Relaxed surfaces of Mn4GaAl5 (C2/m)

Miller indices refer to the conventional cell with roughly a = 13.4 Å, b = 4.0 Å, c = 6.2 Å, beta = 117.3°. A slab's termination, or an adsorbate's site, needn't be the most stable one. Unless it was free, the lattice is the bulk crystal's, which may come from another functional.

A (20-1) slab with Al4Ga2 beyond the crystal's formula (Al24Ga6Mn16, net moment 49.7 μB), relaxed in r2SCAN:
46
Lattice="7.0813 0 0 -2.2897 7.721 0 0 0 28.6451" pbc="T T F"
Ga 0.367 0.109 8.643
Ga -0.778 3.97 8.643
Al 3.869 3.248 8.84
Al 2.725 7.108 8.84
Al 1.357 2.503 9.409
Al 0.212 6.363 9.409
Mn 5.977 1.773 10.041
Mn 4.832 5.633 10.041
Al 3.505 1.04 10.425
Al 2.36 4.9 10.425
Mn 1.149 0.341 11.113
Mn 0.004 4.202 11.113
Al 4.604 3.466 11.572
Al 3.459 7.326 11.572
Mn 2.105 2.725 11.998
Mn 0.96 6.585 11.998
Al -0.331 2.002 12.583
Al -1.476 5.863 12.583
Mn 4.242 1.258 12.915
Mn 3.097 5.119 12.915
Al 1.83 0.543 13.597
Al 0.685 4.403 13.596
Ga 3.2 3.049 14.323
Ga 2.056 6.91 14.323
Al 5.716 1.695 15.049
Al 4.571 5.555 15.049
Mn 3.304 0.979 15.73
Mn 2.159 4.84 15.73
Al 0.796 0.235 16.062
Al -0.349 4.096 16.062
Mn 4.296 3.373 16.647
Mn 3.151 7.234 16.647
Al 1.797 2.633 17.073
Al 0.652 6.493 17.073
Mn 6.397 1.897 17.532
Mn 5.252 5.757 17.532
Al 4.041 1.198 18.22
Al 2.896 5.058 18.22
Mn 1.569 0.465 18.604
Mn 0.424 4.325 18.604
Al 5.044 3.595 19.236
Al 3.899 7.456 19.236
Al 2.531 2.85 19.805
Al 1.386 6.711 19.805
Ga 0.097 2.128 20.002
Ga -1.048 5.989 20.002

A (20-1) slab with Al4Ga6 beyond the crystal's formula (Al24Ga10Mn16, net moment 47.3 μB), relaxed in r2SCAN:
50
Lattice="7.0813 0 0 -2.2897 7.721 0 0 0 28.243" pbc="T T F"
Ga -1.033 6.023 6.816
Al 3.62 5.444 7.529
Ga 0.285 0.077 8.45
Ga -0.776 4.014 8.382
Ga 2.482 7.419 8.534
Al 3.837 3.135 8.635
Al 1.288 2.495 9.301
Al 0.131 6.396 9.304
Mn 5.911 1.828 9.732
Mn 4.846 5.626 10.013
Al 2.361 4.944 10.188
Al 3.442 1.068 10.299
Mn 1.086 0.363 10.937
Mn -0.003 4.224 10.902
Al 3.408 7.361 11.343
Al 4.577 3.465 11.384
Mn 2.083 2.762 11.8
Mn 0.93 6.603 11.791
Al -0.368 2.022 12.353
Al -1.485 5.889 12.439
Mn 4.214 1.282 12.713
Mn 3.072 5.139 12.701
Al 1.813 0.58 13.398
Al 0.661 4.424 13.393
Ga 3.146 3.054 14.139
Ga 2.025 6.943 14.115
Al 5.666 1.721 14.836
Al 4.531 5.564 14.853
Mn 2.104 4.889 15.515
Mn 3.261 0.963 15.579
Al 0.753 0.242 15.808
Al -0.382 4.131 15.861
Mn 4.277 3.399 16.441
Mn 3.139 7.259 16.433
Al 1.784 2.683 16.806
Al 0.668 6.506 17.01
Mn 6.368 1.912 17.307
Mn 5.257 5.784 17.347
Al 2.884 5.06 17.918
Al 4.026 1.246 17.985
Mn 1.513 0.597 18.238
Mn 0.417 4.21 18.404
Al 5.021 3.648 18.969
Al 3.851 7.439 18.996
Al 2.485 2.872 19.745
Ga -0.781 6.12 19.658
Ga -0.074 2.13 19.835
Ga 1.799 5.554 20.231
Al 3.309 0.312 20.365
Ga 0.884 0.375 21.345

A (20-1) slab with Al6Ga5Mn2 beyond the crystal's formula (Al11Ga6Mn6, net moment 17 μB), relaxed in r2SCAN:
23
Lattice="4.0267 0 0 2.0133 6.7891 0 0 0 26.1899" pbc="T T F"
Ga 2.013 0.317 6.916
Ga 4.027 1.84 7.653
Al 4.027 4.518 7.72
Al 2.013 5.977 8.662
Mn 2.013 3.36 8.791
Al 2.013 0.867 9.64
Ga 4.027 2.889 10.328
Al 2.013 4.831 11.078
Mn 2.013 2.344 11.761
Al 4.027 6.5 12.012
Mn 4.027 4.015 12.666
Al 4.027 1.427 13.095
Mn 2.013 5.628 13.524
Al 2.013 3.143 14.177
Mn 2.013 0.51 14.429
Al 4.027 4.811 15.112
Ga 2.013 6.753 15.862
Al 2.013 1.987 16.549
Mn 4.027 6.283 17.399
Al 4.027 3.666 17.528
Ga 4.027 1.013 18.537
Al 2.013 5.125 18.47
Ga 2.013 2.537 19.274

A (20-1) slab with Al2Ga2 beyond the crystal's formula (Al22Ga6Mn16, net moment 48.3 μB), relaxed in r2SCAN:
44
Lattice="4.0267 0 0 0 13.5781 0 0 0 28.6451" pbc="T T F"
Ga 0 0.323 8.643
Ga 2.013 6.869 8.831
Al 0 11.354 8.821
Al 2.013 1.898 9.54
Al 0 8.766 9.466
Mn 2.013 12.958 10.049
Mn 0 6.33 10.191
Al 0 3.696 10.387
Al 2.013 10.404 10.43
Mn 0 1.196 11.105
Mn 2.013 7.987 11.169
Al 2.013 5.389 11.489
Al 0 12.154 11.554
Mn 2.013 2.819 11.964
Mn 0 9.556 12.022
Al 2.013 0.259 12.573
Al 0 7.06 12.654
Mn 0 4.459 12.881
Mn 2.013 11.212 12.892
Al 0 1.937 13.576
Al 2.013 8.722 13.627
Ga 2.013 3.935 14.323
Ga 0 10.724 14.323
Al 2.013 12.726 15.018
Al 0 5.933 15.069
Mn 0 3.412 15.764
Mn 2.013 10.237 15.753
Al 0 0.811 15.991
Al 2.013 7.612 16.072
Mn 0 11.893 16.623
Mn 2.013 5.051 16.681
Al 0 9.295 17.091
Al 2.013 2.482 17.156
Mn 0 6.674 17.54
Mn 2.013 13.461 17.476
Al 2.013 11.045 18.215
Al 0 4.174 18.258
Mn 0 1.54 18.454
Mn 2.013 8.491 18.596
Al 2.013 5.973 19.105
Al 0 12.683 19.179
Ga 2.013 1.002 19.814
Al 0 10.095 19.824
Ga 0 7.548 20.002

A (20-1) slab with Al5Ga2Mn2 beyond the crystal's formula (Al10Ga3Mn6, net moment 18.1 μB), relaxed in r2SCAN:
19
Lattice="4.0267 0 0 2.0133 6.7891 0 0 0 23.8697" pbc="T T F"
Al 2.013 1.985 7.226
Ga 4.027 6.257 7.476
Al 4.027 3.695 8.021
Mn 4.027 1.159 8.69
Al 2.013 5.36 9.128
Mn 2.013 2.848 9.628
Al 2.013 0.277 10.205
Mn 4.027 4.443 10.54
Al 4.027 1.926 11.189
Ga 2.013 3.935 11.935
Al 4.027 5.945 12.681
Mn 4.027 3.428 13.33
Al 4.027 0.804 13.665
Mn 2.013 5.023 14.242
Al 2.013 2.51 14.742
Mn 4.027 6.711 15.18
Al 4.027 4.176 15.849
Ga 4.027 1.614 16.394
Al 2.013 5.886 16.644

A (20-1) slab with Al9Ga3Mn2 beyond the crystal's formula (Al24Ga6Mn14, net moment 39.6 μB), relaxed in r2SCAN:
44
Lattice="7.0813 0 0 -2.2897 7.721 0 0 0 26.8233" pbc="T T F"
Al 0.972 2.418 7.479
Ga 2.939 0.818 7.926
Al -1.766 7.599 7.907
Ga 1.417 4.748 8.022
Al 2.817 7.093 8.596
Al 3.342 3.121 8.964
Mn 0.344 6.493 9.349
Al 6.247 1.835 9.506
Al 5.019 5.571 9.52
Mn 3.918 1.045 10.285
Mn 2.668 5.101 10.27
Al 0.248 4.183 10.527
Al 1.367 0.523 10.63
Mn 4.826 3.489 11.024
Mn 3.727 7.404 11.095
Al 2.38 2.824 11.637
Al 1.276 6.672 11.771
Mn -1.219 5.917 11.944
Mn -0.105 2.087 12.005
Al 4.593 1.394 12.694
Al 3.46 5.185 12.692
Ga 0 0 13.412
Ga -1.145 3.861 13.412
Al 1.332 2.536 14.131
Al 0.198 6.327 14.129
Mn 4.896 5.634 14.819
Mn 6.011 1.804 14.88
Al 3.515 1.049 15.052
Al 2.412 4.897 15.187
Mn 1.065 0.317 15.728
Mn -0.034 4.232 15.799
Al 3.424 7.198 16.194
Al 4.543 3.538 16.297
Mn 0.873 6.676 16.539
Mn 2.123 2.62 16.554
Al -0.227 2.15 17.303
Al -1.456 5.886 17.318
Mn 4.448 1.228 17.475
Al 1.45 4.6 17.859
Al 1.975 0.628 18.228
Ga 3.375 2.973 18.801
Al 6.558 0.122 18.916
Ga 1.852 6.903 18.897
Al 3.819 5.303 19.344

A (20-1) slab with Al11Ga3Mn2 beyond the crystal's formula (Al26Ga6Mn14, net moment 40.5 μB), relaxed in r2SCAN:
46
Lattice="7.0813 0 0 -2.2897 7.721 0 0 0 28.6451" pbc="T T F"
Al 4.208 5.446 8.396
Al 3.722 2.884 8.733
Ga -0.953 3.867 8.839
Al 2.329 7.242 8.787
Ga 0.116 0.076 8.872
Al 1.23 2.442 9.512
Al -0.144 6.278 9.614
Mn 5.804 1.722 10.104
Al 2.368 4.892 10.41
Al 3.38 1.007 10.568
Mn 1.081 0.398 11.203
Mn 0.019 4.134 11.159
Al 4.557 3.523 11.475
Al 3.435 7.247 11.488
Mn 2.094 2.753 12.019
Mn 0.942 6.547 11.985
Al -1.513 5.85 12.471
Al -0.358 2.004 12.605
Mn 4.239 1.262 12.918
Mn 3.099 5.112 12.91
Al 1.808 0.518 13.636
Al 0.669 4.421 13.611
Ga 3.2 3.049 14.323
Ga 2.056 6.91 14.323
Al 5.731 1.678 15.034
Al 4.593 5.58 15.009
Mn 3.302 0.986 15.735
Mn 2.162 4.836 15.727
Al -0.322 4.094 16.04
Al 0.832 0.249 16.174
Mn 4.307 3.345 16.626
Mn 3.169 7.273 16.66
Al 1.844 2.575 17.17
Al 0.677 6.572 17.157
Mn 5.32 5.701 17.442
Mn 6.382 1.964 17.486
Al 3.02 5.091 18.077
Al 4.033 1.206 18.235
Mn 0.597 4.377 18.541
Al 4.255 7.541 19.031
Al 5.171 3.656 19.133
Ga 0.272 2.231 19.807
Ga -0.796 6.022 19.773
Al 2.679 3.214 19.912
Al 1.782 6.577 19.859
Al 2.192 0.652 20.249

A (20-1) slab with Al3Ga4Mn4 beyond the crystal's formula (Al8Ga5Mn8, net moment 24.1 μB), relaxed in r2SCAN:
21
Lattice="4.0267 0 0 2.0133 6.7891 0 0 0 25.3465" pbc="T T F"
Ga 2.013 4.624 7.401
Ga 2.013 1.927 7.934
Mn 4.027 6.187 8.401
Al 4.027 3.594 8.802
Mn 4.027 1.128 9.423
Al 2.013 5.392 9.994
Mn 2.013 2.823 10.376
Al 2.013 0.266 10.948
Mn 4.027 4.442 11.281
Al 4.027 1.906 11.93
Ga 2.013 3.935 12.673
Al 4.027 5.964 13.417
Mn 4.027 3.429 14.066
Al 4.027 0.816 14.398
Mn 2.013 5.048 14.97
Al 2.013 2.479 15.352
Mn 4.027 6.742 15.923
Al 4.027 4.277 16.544
Mn 4.027 1.683 16.945
Ga 2.013 5.943 17.412
Ga 2.013 3.246 17.946
